Relaxed point defects in BaTeS3 (Pnma)

Each is one defect in a periodic cell, named by the atoms that it adds and removes. Nearby atoms may have rearranged, and its site needn't be the most stable one. Unless it was free, the lattice is the bulk crystal's, which may come from another functional.

Mg in place of one Te atom (Ba12MgS36Te11, charge -2), loosely relaxed in r2SCAN+rVV10:
60
Lattice="-7.4349 6.9121 0 0 0 10.9809 7.4349 13.8243 0" pbc="T T T"
S -4.668 4.993 0.608
S 2.709 5.202 0.616
S 2.724 12.09 0.635
Ba -5.459 8.725 0.94
Ba 1.698 8.653 0.926
Ba 1.808 15.517 0.955
S -0.943 3.354 1.703
S -0.96 13.938 1.745
S 6.623 13.892 1.688
S -0.97 6.97 1.786
S -0.984 10.315 1.774
S -0.929 17.178 1.772
Te -3.507 5.136 2.673
Te -3.563 12.111 2.686
Te 3.888 12.093 2.704
Te 0.17 5.152 2.805
Te 0.122 12.126 2.826
Te 0.235 18.989 2.795
S -4.652 6.975 3.686
S -4.644 10.266 3.72
S 2.793 10.266 3.74
S 2.744 6.995 3.766
S 2.833 13.93 3.766
S 2.853 17.15 3.784
Ba -1.824 1.728 4.52
Ba -1.945 15.495 4.57
Ba -2.011 8.637 4.723
S -0.983 5.134 4.867
S -1.066 12.121 4.882
S -0.887 19.077 4.882
S -6.393 8.682 6.095
S 0.886 8.703 6.129
S 0.934 15.457 6.114
Ba -5.317 5.247 6.419
Ba 1.951 5.115 6.468
Ba 1.778 12.042 6.477
S -2.672 6.719 7.197
S -2.902 10.433 7.245
S 4.581 10.482 7.188
S 4.629 13.661 7.192
S -2.747 3.475 7.345
S -2.87 13.747 7.306
Te -0.066 1.696 8.186
Te -0.383 8.636 8.194
Te -0.225 15.548 8.185
Te 3.45 8.691 8.283
Te 3.57 15.455 8.314
Mg -3.799 8.492 8.37
S 0.897 3.571 9.223
S 0.925 6.867 9.223
S -6.044 6.994 9.17
S 0.909 17.385 9.196
S 0.863 10.452 9.259
S 0.799 13.711 9.271
Ba -1.964 11.822 9.924
Ba -1.843 5.411 9.968
Ba 5.585 12.056 10.012
S 4.59 8.814 10.372
S 4.698 15.342 10.393
S -2.706 8.618 10.513

Mg in place of one Te atom (Ba12MgS36Te11), loosely relaxed in r2SCAN+rVV10:
60
Lattice="-7.4349 6.9121 0 0 0 10.9809 7.4349 13.8243 0" pbc="T T T"
S -4.665 5.188 0.559
S 2.724 12.082 0.632
S 2.73 5.217 0.679
Ba -5.507 8.776 0.94
Ba 1.867 15.545 0.94
Ba 1.779 8.67 0.953
S -0.909 3.37 1.654
S -0.988 7.052 1.697
S 6.608 13.917 1.674
S -0.916 17.184 1.704
S -0.99 10.29 1.788
S -0.852 13.948 1.886
Te -3.497 5.191 2.621
Te 0.141 5.21 2.726
Te 3.905 12.097 2.692
Te -3.558 12.146 2.76
Te 0.214 18.991 2.755
Te 0.123 12.044 2.924
S -4.663 6.997 3.655
S 2.83 10.264 3.743
S 2.884 17.152 3.655
S 2.73 7.03 3.798
S 2.824 13.911 3.764
S -4.627 10.323 3.853
Ba -1.789 1.691 4.478
Ba -1.91 15.556 4.576
Ba -1.939 8.518 4.657
S -0.975 5.167 4.814
S -0.905 19.036 4.85
S -1.061 12.025 4.991
S 0.951 8.587 6.136
S 1.001 15.509 6.061
S -6.278 8.649 6.195
Ba -5.378 5.068 6.336
Ba 1.845 5.235 6.52
Ba 1.867 12.027 6.47
S -2.812 6.714 7.148
S -2.696 3.429 7.179
S 4.682 13.63 7.2
S 4.61 10.43 7.258
S -2.786 13.711 7.25
Mg -4.386 8.259 7.996
S -3.076 10.357 8.053
Te -0.123 15.563 8.148
Te -0.17 1.698 8.194
Te -0.308 8.642 8.186
Te 3.593 15.465 8.232
Te 3.509 8.606 8.307
S 0.835 3.536 9.239
S -6.237 6.933 9.225
S 0.968 13.761 9.245
S 0.97 17.4 9.181
S 0.834 6.842 9.281
S 0.842 10.455 9.254
Ba -1.896 5.217 9.843
S -2.962 9.249 9.848
Ba 5.644 12.068 10.022
Ba -1.777 12.272 10.165
S 4.75 15.489 10.308
S -2.746 15.582 10.376

Mg in place of one Te atom (Ba12MgS36Te11, charge +2), loosely relaxed in r2SCAN+rVV10:
60
Lattice="-7.4349 6.9121 0 0 0 10.9809 7.4349 13.8243 0" pbc="T T T"
S -4.603 5.435 0.631
S -4.615 11.87 0.613
S 2.682 12.063 0.6
Ba 1.877 8.668 0.928
Ba -5.62 8.634 1.041
Ba 1.822 15.528 0.979
S -0.874 7.012 1.698
S -0.932 10.257 1.658
S 6.459 13.94 1.699
S -0.906 17.223 1.707
S -0.886 3.344 1.849
S -0.876 13.929 1.841
Te -3.536 5.246 2.744
Te -3.502 12.04 2.708
Te 3.858 12.085 2.665
Te 0.201 5.217 2.842
Te 0.176 12.033 2.819
Te 0.142 19.056 2.781
S 2.819 6.988 3.676
S 2.806 10.246 3.728
S 2.734 13.883 3.749
S 2.755 17.205 3.672
S -4.564 7.023 3.929
S -4.565 10.269 3.881
Ba -1.732 8.652 4.473
Ba 5.43 15.543 4.483
Ba -1.891 15.569 4.53
S 6.371 12.109 4.83
S -0.948 5.314 4.917
S -0.965 11.963 4.909
S 0.837 1.697 6.1
S 1.194 8.586 6.057
S 1.014 15.601 6.095
Ba 1.921 5.278 6.435
Ba 1.945 12.056 6.421
Ba 1.751 18.901 6.407
S -2.796 3.658 7.2
S 4.705 10.444 7.241
S -2.689 13.683 7.212
S 4.626 13.815 7.22
S -3.038 6.988 8.037
Mg -4.988 8.581 7.977
S -2.992 10.227 7.978
Te -0.047 8.598 8.071
Te -0.481 1.733 8.157
Te -0.12 15.568 8.184
Te 3.629 8.598 8.284
Te 3.482 15.654 8.251
S -6.612 6.896 9.144
S 0.956 3.401 9.162
S 0.979 6.796 9.227
S 0.951 10.429 9.185
S 1.071 13.778 9.213
S -2.94 8.629 9.331
S 0.955 17.391 9.272
Ba 5.567 12.06 10.03
Ba -1.697 12.34 10.103
Ba -1.704 4.966 10.151
S 4.687 15.618 10.323
S -2.661 15.555 10.37

Mg in place of one Te atom (Ba12MgS36Te11, charge -1, atomic moments summing to 0.7 μB), loosely relaxed in r2SCAN+rVV10:
60
Lattice="-7.4349 6.9121 0 0 0 10.9809 7.4349 13.8243 0" pbc="T T T"
S -4.738 5.051 0.619
S 2.726 5.239 0.613
S 2.749 12.069 0.621
Ba 1.774 8.639 0.937
Ba -5.539 8.676 1.02
Ba 1.809 15.517 0.952
S -0.954 3.418 1.62
S -0.959 13.91 1.707
S 6.563 13.904 1.725
S -0.943 7.014 1.789
S -0.931 10.307 1.752
S -0.921 17.182 1.76
Te -3.548 5.154 2.674
Te -3.55 12.109 2.679
Te 3.897 12.086 2.696
Te 0.163 5.167 2.781
Te 0.164 12.128 2.799
Te 0.197 18.998 2.816
S -4.648 6.991 3.716
S -4.64 10.266 3.721
S 2.797 10.263 3.741
S 2.779 6.999 3.763
S 2.836 13.927 3.753
S 2.82 17.172 3.785
Ba -1.853 1.763 4.48
Ba -1.907 15.5 4.549
Ba -1.931 8.66 4.554
S -1 5.11 4.852
S -1.01 12.126 4.864
S 6.492 12.125 4.895
S -6.453 8.638 6.084
S 0.913 8.663 6.113
S 0.971 15.455 6.102
Ba 1.932 5.114 6.395
Ba -5.43 5.295 6.413
Ba 1.857 12.073 6.443
S -2.893 7.095 7.174
S -2.851 10.293 7.175
S 4.601 10.433 7.203
S 4.729 13.792 7.182
S -2.818 13.649 7.291
S -2.739 3.645 7.352
Te -0.097 1.752 8.188
Te -0.28 8.638 8.19
Te -0.182 15.508 8.174
Te 3.506 8.618 8.293
Te 3.6 15.567 8.304
Mg -4.131 8.708 8.56
S 1.249 3.439 9.19
S 0.901 6.797 9.19
S -6.311 6.891 9.202
S 0.953 10.425 9.248
S 0.907 13.701 9.246
S 0.926 17.351 9.198
Ba -1.96 5.599 9.984
Ba -1.9 11.803 9.97
Ba 5.622 12.073 10.005
S 4.649 8.755 10.362
S 4.694 15.412 10.387
S -2.801 8.659 10.564

Mg in place of one Te atom (Ba12MgS36Te11, charge +1, atomic moments summing to 0.6 μB), loosely relaxed in r2SCAN+rVV10:
60
Lattice="-7.4349 6.9121 0 0 0 10.9809 7.4349 13.8243 0" pbc="T T T"
S -4.648 5.33 0.564
S -4.652 11.966 0.65
S 2.716 12.064 0.629
Ba -5.604 8.688 0.964
Ba 1.823 8.671 0.951
Ba 1.85 15.528 0.97
S -0.926 3.381 1.709
S -0.94 7.036 1.717
S -0.957 10.275 1.741
S 6.521 13.92 1.705
S -0.905 17.193 1.71
S -0.85 13.939 1.905
Te -3.531 5.215 2.653
Te 3.891 12.08 2.696
Te 0.167 5.21 2.769
Te -3.55 12.067 2.753
Te 0.183 19.014 2.778
Te 0.156 12.028 2.903
S 2.774 7.011 3.729
S 2.818 17.178 3.656
S -4.616 7.008 3.773
S 2.823 10.247 3.753
S 2.79 13.889 3.771
S -4.626 10.291 3.904
Ba 5.531 15.526 4.459
Ba -1.863 8.55 4.602
Ba -1.897 15.563 4.57
S -0.998 5.212 4.848
S 6.467 12.09 4.853
S -1.011 11.97 4.972
S -6.473 8.585 6.118
S 1.066 8.571 6.096
S 1.023 15.52 6.085
Ba -5.495 5.123 6.393
Ba 1.852 5.298 6.465
Ba 1.912 12.043 6.451
S -2.749 3.518 7.149
S -2.734 13.69 7.229
S 4.663 13.707 7.214
S 4.648 10.432 7.268
S -2.977 6.937 7.475
Mg -4.738 8.517 7.991
Te -0.36 1.689 8.147
Te -0.191 8.664 8.123
S -3.032 10.425 8.101
Te 3.542 15.549 8.231
Te -0.113 15.551 8.166
Te 3.576 8.585 8.305
S 0.941 3.428 9.137
S 0.841 6.829 9.24
S -6.488 6.892 9.189
S 0.936 10.442 9.232
S 1.04 13.766 9.242
S 0.981 17.374 9.224
S -2.966 9.062 9.658
Ba -1.835 5.096 9.919
Ba 5.617 12.047 10.035
Ba -1.699 12.327 10.185
S 4.728 15.597 10.304
S -2.704 15.556 10.387

Co in place of one Te atom (Ba12CoS36Te11, charge -1, atomic moments summing to 1.8 μB), loosely relaxed in r2SCAN+rVV10:
60
Lattice="-7.4349 6.9121 0 0 0 10.9809 7.4349 13.8243 0" pbc="T T T"
S 2.755 5.222 0.609
S 2.696 12.09 0.635
S -4.796 5.179 0.651
Ba -5.523 8.584 0.937
Ba 1.762 8.578 0.933
Ba 1.787 15.535 0.948
S -0.882 3.418 1.575
S -0.942 10.282 1.74
S -0.946 13.908 1.732
S -0.939 17.197 1.718
S -0.97 7.015 1.802
S 6.508 13.938 1.775
Te -3.565 5.153 2.685
Te -3.531 12.089 2.672
Te 3.879 12.079 2.693
Te 0.161 5.178 2.777
Te 0.15 12.094 2.808
Te 0.123 19.007 2.834
S 2.807 6.994 3.749
S -4.652 10.251 3.688
S 2.773 10.255 3.73
S 2.746 17.173 3.741
S -4.625 6.969 3.769
S 2.789 13.904 3.758
Ba -1.907 15.544 4.541
Ba 5.508 15.604 4.495
Ba -1.965 8.63 4.664
S -0.985 5.074 4.864
S 6.41 12.038 4.907
S -0.991 12.093 4.887
S -6.538 8.526 5.986
S 0.957 8.573 6.108
S 0.967 15.495 6.096
Ba 2.004 5.132 6.377
Ba -5.534 5.32 6.489
Ba 1.878 12.102 6.453
S -2.787 10.407 7.2
S 4.739 13.858 7.217
S -2.797 3.683 7.285
S 4.582 10.466 7.25
S -2.768 13.725 7.257
S -3.072 7.165 7.399
Te 0.051 1.793 8.163
Te -0.254 8.578 8.173
Te -0.17 15.527 8.176
Te 3.504 8.614 8.298
Te 3.576 15.634 8.297
Co -3.703 8.941 8.495
S -5.658 10.124 9.061
S 0.863 6.682 9.172
S -6.642 6.758 9.231
S 0.909 13.7 9.243
S 0.953 10.37 9.253
S 0.902 17.352 9.254
Ba -2.036 5.496 9.982
Ba -1.838 11.938 9.976
Ba 5.543 12.096 10.014
S -2.744 8.643 10.441
S 4.665 8.682 10.363
S 4.668 15.594 10.385

Co in place of one Te atom (Ba12CoS36Te11, charge +1, atomic moments summing to 1.8 μB), loosely relaxed in r2SCAN+rVV10:
60
Lattice="-7.4349 6.9121 0 0 0 10.9809 7.4349 13.8243 0" pbc="T T T"
S -4.688 5.119 0.615
S -4.643 12.049 0.674
S 2.65 12.044 0.665
Ba 1.767 8.671 0.988
Ba -5.524 8.772 0.977
Ba 1.844 15.575 1.001
S 6.651 13.871 1.594
S -0.912 3.33 1.728
S -0.996 7 1.693
S -1.018 10.272 1.77
S -0.947 17.162 1.784
S -0.863 13.942 1.898
Te -3.518 5.145 2.675
Te 0.154 5.185 2.742
Te 3.87 12.081 2.708
Te -3.574 12.112 2.794
Te 0.225 18.978 2.773
Te 0.125 12.031 2.902
S -4.656 6.976 3.705
S 2.711 7.01 3.812
S 2.831 10.249 3.789
S 2.797 13.896 3.787
S 2.898 17.118 3.753
S -4.647 10.281 3.872
Ba 5.65 15.463 4.473
Ba -1.902 8.457 4.604
Ba -1.93 15.506 4.602
S -0.992 5.168 4.823
S 6.533 12.229 4.86
S -1.042 12.026 4.969
S 0.986 15.556 6.088
S 0.971 8.572 6.151
S -6.182 8.696 6.317
Ba -5.36 5.049 6.367
Ba 1.772 5.248 6.54
Ba 1.878 12.053 6.471
S -2.474 3.367 7.184
S -2.866 6.802 7.237
S -3.131 10.151 7.254
S 4.586 10.387 7.256
S -2.824 13.63 7.331
S 4.662 13.616 7.251
Co -4.368 8.353 7.796
Te -0.287 8.65 8.174
Te -0.124 15.607 8.176
Te -0.068 1.659 8.33
Te 3.652 15.499 8.259
Te 3.513 8.579 8.35
S -5.712 7.074 9.109
S -3.237 9.695 9.247
S 0.834 10.482 9.23
S 0.91 17.492 9.19
S 0.726 3.588 9.349
S 0.77 6.846 9.305
S 1.055 13.845 9.266
Ba -1.945 5.12 9.923
Ba 5.474 11.982 10.076
Ba -1.689 12.389 10.201
S 4.666 8.682 10.432
S 4.706 15.503 10.38

Co in place of one Te atom (Ba12CoS36Te11, charge +3), loosely relaxed in r2SCAN+rVV10:
60
Lattice="-7.4349 6.9121 0 0 0 10.9809 7.4349 13.8243 0" pbc="T T T"
S -4.595 5.397 0.635
S -4.606 11.856 0.59
S 2.694 12.049 0.597
Ba 1.875 8.665 0.913
Ba 1.839 15.54 0.977
Ba -5.588 8.632 1.12
S -0.939 10.264 1.64
S 6.492 13.924 1.635
S -0.879 7.006 1.672
S -0.891 17.196 1.734
S -0.858 3.328 1.803
S -0.872 13.917 1.825
Te -3.494 5.224 2.742
Te -3.503 12.041 2.693
Te 3.874 12.078 2.662
Te 0.208 5.212 2.806
Te 0.188 12.03 2.806
Te 0.148 19.052 2.767
S 2.815 6.985 3.655
S 2.818 10.244 3.726
S 2.774 13.897 3.735
S 2.788 17.205 3.689
S -4.547 7.01 3.903
S -4.568 10.269 3.877
Ba -1.746 8.643 4.427
Ba -1.881 15.548 4.524
Ba 5.504 15.54 4.454
S 6.423 12.217 4.842
S -0.937 5.237 4.893
S -0.978 11.96 4.889
S 1.138 8.559 6.023
S 1.036 15.617 6.076
S -6.3 8.612 6.321
Ba 1.926 5.254 6.408
Ba 1.949 12.081 6.391
Ba 1.789 18.941 6.392
S -2.698 3.654 7.211
S 4.68 10.433 7.229
S -2.689 13.669 7.21
S 4.704 13.834 7.213
S -3.231 7.031 8.029
S -3.194 10.151 7.951
Te -0.051 8.58 8.051
Te -0.454 1.732 8.18
Co -5.054 8.613 8.236
Te -0.091 15.589 8.162
Te 3.515 15.659 8.237
Te 3.614 8.584 8.274
S 1.106 3.339 9.164
S 0.888 6.738 9.207
S -6.389 7.028 9.177
S 0.892 10.432 9.16
S 1.111 13.808 9.204
S -3.193 8.623 9.304
S 0.968 17.433 9.252
Ba 5.546 12.005 10.046
Ba -1.672 12.364 10.102
Ba -1.724 4.943 10.177
S 4.737 15.593 10.299
S -2.667 15.561 10.354

Co in place of one Te atom (Ba12CoS36Te11, charge -3, atomic moments summing to 1.9 μB), loosely relaxed in r2SCAN+rVV10:
60
Lattice="-7.4349 6.9121 0 0 0 10.9809 7.4349 13.8243 0" pbc="T T T"
S -4.706 5.067 0.616
S 2.717 5.207 0.61
S 2.706 12.062 0.618
Ba -5.531 8.708 0.773
Ba 1.757 8.628 0.965
Ba 1.767 15.543 0.95
S -0.983 3.36 1.695
S -0.922 10.306 1.732
S 6.574 13.947 1.74
S -0.942 6.983 1.776
S -0.964 13.943 1.759
S -0.954 17.215 1.759
Te -3.538 5.171 2.684
Te -3.543 12.057 2.678
Te 3.894 12.136 2.677
Te 0.15 5.141 2.807
Te 0.148 12.12 2.821
Te 0.189 19.031 2.807
S -4.669 7.016 3.665
S -4.639 10.216 3.688
S 2.797 10.3 3.742
S 2.814 13.971 3.728
S 2.751 6.948 3.763
S 2.773 17.215 3.797
Ba -1.897 1.78 4.53
Ba -1.984 15.499 4.565
Ba -1.946 8.632 4.701
S -0.978 5.174 4.895
S -1.054 12.051 4.873
S 6.496 12.158 4.891
S 1.036 8.708 5.887
S -6.487 8.657 6.075
S 0.894 15.424 6.098
Ba 1.945 5.046 6.508
Ba -5.441 5.43 6.503
Ba 1.772 12.016 6.457
S -2.753 6.765 7.219
S -2.799 10.522 7.231
S 4.594 10.488 7.194
S 4.549 13.718 7.168
S -2.9 3.552 7.335
S -2.853 13.743 7.271
Te -0.18 1.725 8.161
Te -0.088 8.634 8.173
Te -0.269 15.536 8.171
Co -2.544 8.649 8.347
Te 3.468 8.675 8.272
Te 3.455 15.503 8.29
S 0.79 3.581 9.231
S -6.566 6.816 9.247
S 0.875 17.36 9.201
S 1.025 6.738 9.327
S 0.964 10.537 9.336
S 0.779 13.706 9.264
Ba -1.865 5.43 9.96
Ba -1.919 11.877 9.953
Ba 5.55 12.09 9.988
S 4.629 8.749 10.354
S 4.624 15.407 10.354
S -2.712 8.642 10.534

Co in place of one Te atom (Ba12CoS36Te11, charge -2, atomic moments summing to 2.6 μB), loosely relaxed in r2SCAN+rVV10:
60
Lattice="-7.4349 6.9121 0 0 0 10.9809 7.4349 13.8243 0" pbc="T T T"
S -4.677 5.019 0.596
S 2.727 5.171 0.602
S 2.643 12.039 0.652
Ba 1.702 8.644 0.941
Ba -5.398 8.751 0.862
Ba 1.758 15.554 0.95
S 6.626 13.884 1.571
S -0.911 3.321 1.742
S -0.953 6.95 1.786
S -0.988 10.284 1.806
S -0.963 13.909 1.761
S -0.97 17.181 1.774
Te -3.512 5.133 2.656
Te -3.572 12.104 2.688
Te 3.853 12.111 2.695
Te 0.171 5.142 2.836
Te 0.204 19.014 2.755
Te 0.107 12.097 2.858
S -4.629 6.991 3.657
S -4.635 10.259 3.733
S 2.783 13.95 3.742
S 2.745 6.996 3.769
S 2.804 10.285 3.773
S 2.81 17.183 3.795
Ba 5.539 15.551 4.531
Ba -1.952 15.512 4.563
Ba -2.006 8.645 4.761
S -1.006 5.154 4.888
S -1.097 12.132 4.914
S 6.536 12.237 4.851
S 0.911 1.796 6.002
S 0.919 8.69 6.127
S 0.922 15.519 6.097
Ba -5.265 5.318 6.416
Ba 1.917 5.063 6.509
Ba 1.768 12.046 6.489
S 4.555 10.457 7.186
S 4.543 13.652 7.218
S -2.724 3.469 7.332
S -2.523 6.75 7.266
S -2.845 13.725 7.264
S -3.065 10.254 7.38
Te 0.039 1.645 8.182
Te -0.336 8.618 8.209
Te -0.248 15.611 8.161
Te 3.435 8.642 8.273
Te 3.538 15.495 8.314
Co -3.616 8.335 8.473
S -5.615 7.188 9.035
S 0.765 3.604 9.23
S 0.834 17.503 9.161
S 0.953 6.854 9.255
S 0.931 10.465 9.257
S 0.789 13.786 9.268
Ba -1.941 11.802 9.906
Ba -1.829 5.337 10.008
Ba 5.429 12.022 10.012
S 4.588 8.753 10.36
S 4.626 15.356 10.411
S -2.573 8.576 10.462

Co in place of one Te atom (Ba12CoS36Te11, atomic moments summing to 0.9 μB), loosely relaxed in r2SCAN+rVV10:
60
Lattice="-7.4349 6.9121 0 0 0 10.9809 7.4349 13.8243 0" pbc="T T T"
S -4.712 5.112 0.626
S 2.724 5.137 0.634
S 2.647 12.035 0.645
Ba 1.775 15.573 0.942
Ba -5.506 8.725 0.964
Ba 1.787 8.653 0.965
S 6.593 13.891 1.586
S -0.942 13.88 1.738
S -0.903 3.357 1.762
S -0.951 7.02 1.758
S -1.002 10.251 1.766
S -0.976 17.18 1.757
Te -3.529 5.161 2.674
Te -3.562 12.106 2.713
Te 3.847 12.108 2.695
Te 0.121 5.205 2.843
Te 0.11 12.059 2.832
Te 0.17 19.01 2.763
S -4.653 6.986 3.717
S 2.759 7.013 3.749
S 2.726 13.917 3.743
S 2.814 17.166 3.741
S -4.651 10.293 3.79
S 2.813 10.274 3.768
Ba -1.911 15.522 4.542
Ba 5.522 15.505 4.493
Ba -1.965 8.634 4.669
S -1.042 5.233 4.912
S -1.057 12.088 4.911
S 6.492 12.212 4.858
S 0.922 1.859 6.006
S 0.982 8.639 6.107
S 0.975 15.596 6.088
Ba -5.399 5.158 6.38
Ba 1.847 12.079 6.448
Ba 1.863 5.134 6.483
S 4.595 10.426 7.207
S -2.792 13.662 7.245
S 4.607 13.69 7.244
S -2.618 3.47 7.271
S -2.777 6.896 7.354
S -3.089 10.126 7.481
Te 0.035 1.697 8.163
Te -0.211 8.645 8.178
Te -0.182 15.621 8.156
Te 3.512 8.589 8.272
Te 3.582 15.542 8.309
Co -3.803 8.382 8.429
S -5.659 7.157 9.047
S 0.837 3.601 9.25
S 0.945 10.466 9.238
S 0.893 13.8 9.24
S 0.866 17.51 9.185
S 0.931 6.845 9.261
Ba -1.845 5.23 10.039
Ba -1.865 11.995 9.988
Ba 5.462 12.026 10.026
S -2.719 8.532 10.217
S -2.771 15.574 10.349
S 4.68 15.468 10.395

Co in place of one Te atom (Ba12CoS36Te11, charge +2, atomic moments summing to 1 μB), loosely relaxed in r2SCAN+rVV10:
60
Lattice="-7.4349 6.9121 0 0 0 10.9809 7.4349 13.8243 0" pbc="T T T"
S -4.628 5.364 0.621
S -4.623 11.918 0.616
S 2.73 12.059 0.601
Ba 1.865 8.676 0.946
Ba -5.587 8.652 1.028
Ba 1.835 15.551 0.992
S -0.906 7.021 1.717
S -0.956 10.259 1.686
S 6.545 13.918 1.671
S -0.899 17.211 1.747
S -0.871 13.914 1.819
S -0.86 3.326 1.862
Te -3.517 5.225 2.722
Te -3.505 12.068 2.718
Te 3.892 12.091 2.669
Te 0.186 5.226 2.838
Te 0.17 12.034 2.822
Te 0.201 19.035 2.789
S 2.814 7.002 3.702
S 2.849 10.256 3.74
S 2.778 13.899 3.744
S 2.828 17.191 3.709
S -4.588 7.026 3.851
S -4.607 10.298 3.864
Ba -1.837 8.641 4.528
Ba -1.865 15.546 4.544
Ba 5.523 15.511 4.505
S -0.993 5.297 4.903
S -0.977 11.98 4.913
S 6.468 12.189 4.857
S 1.112 8.589 6.049
S 1.048 15.576 6.097
S 0.992 1.863 6.201
Ba 1.962 12.093 6.408
Ba 1.904 18.96 6.405
Ba 1.835 5.246 6.463
S -2.686 3.57 7.208
S 4.69 10.42 7.234
S -2.74 13.654 7.234
S 4.674 13.771 7.249
S -3.236 10.031 7.728
S -2.846 6.777 7.783
Te -0.027 8.64 8.11
Co -5.146 8.71 8.072
Te -0.366 1.78 8.224
Te -0.099 15.583 8.172
Te 3.609 8.595 8.298
Te 3.546 15.603 8.277
S -3.233 8.401 8.964
S -6.328 6.977 9.082
S 0.94 10.499 9.193
S 1.07 13.803 9.238
S 0.971 17.417 9.247
S 0.943 3.494 9.294
S 0.92 6.814 9.268
Ba 5.603 12.056 10.037
Ba -1.71 12.32 10.094
Ba -1.722 4.964 10.186
S -2.674 15.553 10.371
S 4.715 15.569 10.361

Al in place of one Te atom (AlBa12S36Te11, charge -3), loosely relaxed in r2SCAN+rVV10:
60
Lattice="-7.4349 6.9121 0 0 0 10.9809 7.4349 13.8243 0" pbc="T T T"
S -4.656 12.032 0.537
Ba -5.399 8.562 0.676
S 2.58 12.147 0.668
S -4.677 5.101 0.775
Ba 1.7 8.645 0.917
Ba 1.749 15.618 0.996
S 6.604 13.858 1.436
S -0.966 13.926 1.728
S -0.99 3.224 1.766
S -0.949 6.875 1.768
S -0.902 10.316 1.809
S -0.986 17.183 1.808
Te -3.56 12.068 2.638
Te 3.86 12.175 2.671
Te 0.17 5.031 2.761
Te -3.563 5.079 2.847
Te 0.12 19.062 2.76
Te 0.122 12.158 2.875
S -4.587 10.186 3.626
S 2.682 6.923 3.713
S 2.793 10.321 3.712
S 2.815 14.007 3.739
S -4.617 6.968 3.826
S 2.642 17.167 3.899
Ba -2.041 15.477 4.543
Ba -1.913 8.624 4.635
Ba -1.925 1.89 4.734
S 6.292 12.346 4.775
S -0.868 5.111 4.88
S -1.107 12.176 4.919
S -6.478 8.527 6.05
S 1.011 8.801 6.058
S 0.773 15.633 6.143
Ba -5.767 5.423 6.495
Ba 1.76 12.096 6.458
Ba 1.864 4.861 6.579
S 4.577 10.481 7.128
S -3.162 3.763 7.25
S 4.348 13.815 7.222
S -1.948 6.833 7.252
S -3.057 10.149 7.332
S -2.869 13.715 7.275
Te -0.341 1.631 8.089
Te -0.179 8.652 8.156
Te -0.38 15.645 8.229
Te 3.407 8.676 8.251
Te 3.303 15.706 8.266
Al -3.32 8.222 8.462
S -4.897 6.835 9.06
S 1.055 6.885 9.229
S 0.757 3.404 9.293
S 1.168 10.55 9.253
S 0.742 13.822 9.257
S 0.689 17.534 9.265
Ba -1.837 11.794 9.886
Ba 5.312 12.156 9.929
Ba -1.94 5.238 10.005
S 4.561 8.824 10.343
S 4.53 15.62 10.307
S -2.35 8.676 10.454

Al in place of one Te atom (AlBa12S36Te11, charge -1), loosely relaxed in r2SCAN+rVV10:
60
Lattice="-7.4349 6.9121 0 0 0 10.9809 7.4349 13.8243 0" pbc="T T T"
S -4.801 5.178 0.637
S 2.718 5.235 0.618
S 2.673 12.109 0.64
Ba -5.544 8.593 0.929
Ba 1.749 8.589 0.962
Ba 1.789 15.52 0.952
S -0.896 3.437 1.545
S -0.957 13.938 1.741
S -0.944 17.211 1.706
S -0.991 7.033 1.83
S -0.941 10.303 1.771
S 6.506 13.946 1.784
Te -3.579 5.159 2.677
Te -3.542 12.091 2.67
Te 3.866 12.087 2.695
Te 0.147 5.183 2.773
Te 0.14 12.12 2.821
Te 0.117 19.007 2.837
S -4.649 6.968 3.748
S -4.671 10.259 3.697
S 2.765 10.261 3.734
S 2.741 17.162 3.719
S 2.801 6.997 3.756
S 2.786 13.905 3.778
Ba -1.915 15.562 4.544
Ba 5.489 15.616 4.477
Ba -2.018 8.633 4.726
S -0.974 5.052 4.869
S 6.367 12.009 4.887
S -1.006 12.126 4.89
S -6.574 8.413 5.945
S 0.954 8.592 6.108
S 0.96 15.518 6.112
Ba 2.041 5.165 6.38
Ba -5.579 5.207 6.468
Ba 1.846 12.103 6.451
S 4.768 13.839 7.2
S -2.808 3.643 7.301
S -3.227 7.035 7.335
S 4.564 10.522 7.267
S -2.666 10.555 7.265
S -2.786 13.788 7.27
Te -0.011 1.701 8.105
Te -0.236 8.565 8.174
Te -0.184 15.532 8.193
Te 3.504 8.665 8.311
Te 3.589 15.592 8.302
Al -3.619 8.921 8.422
S -5.68 10.045 8.963
S -6.66 6.712 9.219
S 0.873 6.674 9.18
S 0.89 13.685 9.229
S 0.898 10.36 9.276
S 0.928 17.319 9.285
Ba -2.075 5.542 9.956
Ba -1.852 11.993 10.018
Ba 5.53 12.092 10.032
S 4.651 8.721 10.385
S 4.673 15.534 10.395
S -2.751 8.725 10.456

Al in place of one Te atom (AlBa12S36Te11, charge +1), loosely relaxed in r2SCAN+rVV10:
60
Lattice="-7.4349 6.9121 0 0 0 10.9809 7.4349 13.8243 0" pbc="T T T"
S -4.694 5.104 0.592
S 2.672 12.063 0.633
S 2.726 5.207 0.687
Ba 1.853 15.558 0.946
Ba 1.772 8.686 0.961
Ba -5.535 8.833 1.008
S 6.617 13.898 1.603
S -0.937 3.371 1.693
S -0.998 7.047 1.683
S -0.935 17.171 1.728
S -1.017 10.291 1.764
S -0.874 13.934 1.85
Te -3.516 5.17 2.645
Te 0.117 5.219 2.743
Te 3.881 12.092 2.681
Te 0.205 18.994 2.737
Te -3.568 12.155 2.777
Te 0.114 12.046 2.898
S -4.679 6.992 3.665
S 2.887 17.131 3.694
S 2.708 7.038 3.797
S 2.825 10.267 3.752
S 2.809 13.913 3.753
S -4.64 10.34 3.894
Ba 5.648 15.473 4.466
Ba -1.921 8.528 4.56
Ba -1.916 15.539 4.562
S -0.994 5.179 4.837
S 6.518 12.194 4.836
S -1.062 12.039 4.972
S 0.953 8.602 6.109
S 0.996 15.528 6.061
S -6.117 8.67 6.318
Ba 2.013 18.82 6.311
Ba 1.875 12.066 6.444
Ba 1.79 5.284 6.529
S -2.929 6.751 7.142
S -2.561 3.397 7.166
S 4.596 10.413 7.241
S 4.675 13.627 7.221
S -2.8 13.676 7.264
Al -4.327 8.203 7.964
Te -0.284 8.677 8.148
S -3.281 10.249 8.057
Te -0.13 15.589 8.146
Te 3.628 15.487 8.234
Te -0.119 1.727 8.268
Te 3.51 8.594 8.303
S -5.947 7.078 9.237
S 0.817 10.49 9.217
S 0.991 13.805 9.245
S 0.931 17.461 9.165
S 0.726 3.617 9.313
S 0.771 6.87 9.28
S -3.023 9.149 9.847
Ba -1.959 5.211 9.893
Ba 5.542 12.014 10.038
Ba -1.789 12.276 10.149
S 4.764 15.49 10.316
S -2.758 15.581 10.376
